Relaxed surfaces of KSbBa (F-43m)

Miller indices refer to the conventional cell with roughly a = 8.3 Å. A slab's termination, or an adsorbate's site, needn't be the most stable one. Unless it was free, the lattice is the bulk crystal's, which may come from another functional.

A (111) slab (3 Ba, 3 K and 3 Sb atoms), relaxed in r2SCAN with the first 3 atoms held:
9
Lattice="5.8313 0 0 -2.9156 5.05 0 0 0 27.7031" pbc="T T F"
Ba 2.916 1.683 12.661
Sb 0 0 13.852
K 0 3.367 15.042
Ba 0 3.367 7.999
Sb 2.916 1.683 8.932
K 0 0 10.34
Ba 0 0 17.537
Sb 0 3.367 18.588
K 2.916 1.683 20.028

A (110) slab (5 Ba, 5 K and 5 Sb atoms), relaxed in r2SCAN:
15
Lattice="5.8313 0 0 0 8.2467 0 0 0 27.4626" pbc="T T F"
K 0 0.01 7.643
Sb 2.916 2.089 8.044
Ba 0 3.86 8.17
Sb 0 6.221 10.748
Ba 2.916 0.047 10.802
K 2.916 4.214 10.89
K 0 0.029 13.731
Sb 2.916 2.111 13.731
Ba 0 4.153 13.731
K 2.916 4.214 16.572
Ba 2.916 0.047 16.66
Sb 0 6.221 16.714
Ba 0 3.86 19.293
Sb 2.916 2.089 19.419
K 0 0.01 19.819

A (331) slab (8 Ba, 8 K and 8 Sb atoms), relaxed in r2SCAN with the first 10 atoms held:
24
Lattice="5.8313 0 0 2.9156 12.709 0 0 0 29.9894" pbc="T T F"
Sb 2.916 11.371 12.157
K 5.831 9.365 12.63
Ba 5.831 5.351 13.576
Sb 2.916 3.344 14.049
K 5.831 1.338 14.522
Ba 2.916 10.033 15.468
Sb 5.831 8.027 15.941
K 2.916 6.02 16.414
Ba 2.916 2.007 17.36
Sb 0 0 17.833
Ba 5.831 4.004 8.092
Sb 2.916 2.186 8.486
K 5.831 0.123 8.669
Ba 2.916 8.597 10.041
Sb 5.831 6.763 10.222
K 2.916 4.718 10.849
Ba 2.916 0.713 11.684
K 5.831 10.709 18.249
Ba 5.831 6.578 19.22
Sb 2.916 4.609 19.642
K 5.831 2.723 20.383
Ba 2.916 10.847 20.945
Sb 5.831 9.182 21.454
K 2.916 7.021 22.304

A (211) slab (18 Ba, 18 K and 18 Sb atoms), relaxed in r2SCAN with the first 24 atoms held:
54
Lattice="11.6626 0 0 0 14.2837 0 0 0 30.9501" pbc="T T F"
K 2.916 0 12.95
K 8.747 0 12.95
Ba 2.916 7.142 12.95
Ba 8.747 7.142 12.95
Sb 2.916 10.713 12.95
Sb 8.747 10.713 12.95
Ba 0 2.381 14.633
Ba 5.831 2.381 14.633
Sb 0 5.952 14.633
Sb 5.831 5.952 14.633
K 0 9.522 14.633
K 5.831 9.522 14.633
Sb 2.916 1.19 16.317
Sb 8.747 1.19 16.317
K 2.916 4.761 16.317
K 8.747 4.761 16.317
Ba 2.916 11.903 16.317
Ba 8.747 11.903 16.317
K 0 0 18
K 5.831 0 18
Ba 0 7.142 18
Ba 5.831 7.142 18
Sb 0 10.713 18
Sb 5.831 10.713 18
K 0.001 13.595 7.705
Ba 0 6.991 8.108
Sb 11.661 10.344 8.188
K 3.044 9.314 9.34
K 8.617 9.313 9.339
Sb 2.766 5.844 9.745
Sb 8.896 5.844 9.742
Ba 2.955 2.521 9.763
Ba 8.707 2.521 9.762
Sb 0 1.103 11.041
K 5.832 5.067 11.026
Sb 5.831 1.226 11.274
Ba 0.001 11.748 11.252
K 11.661 4.686 11.409
Ba 5.83 12.082 11.615
K 8.747 9.595 19.519
Sb 2.915 5.903 19.626
Ba 8.748 2.424 19.683
K 2.916 9.347 19.695
Ba 2.915 2.233 19.798
Sb 8.748 6.082 19.951
Sb 5.939 1.223 21.268
Sb 11.555 1.223 21.27
Ba 6.062 12.182 21.262
Ba 11.434 12.182 21.261
K 0.181 4.678 21.507
K 5.651 4.679 21.507
Sb 8.748 10.94 22.842
Ba 8.753 7.75 22.89
K 8.748 0.334 23.344
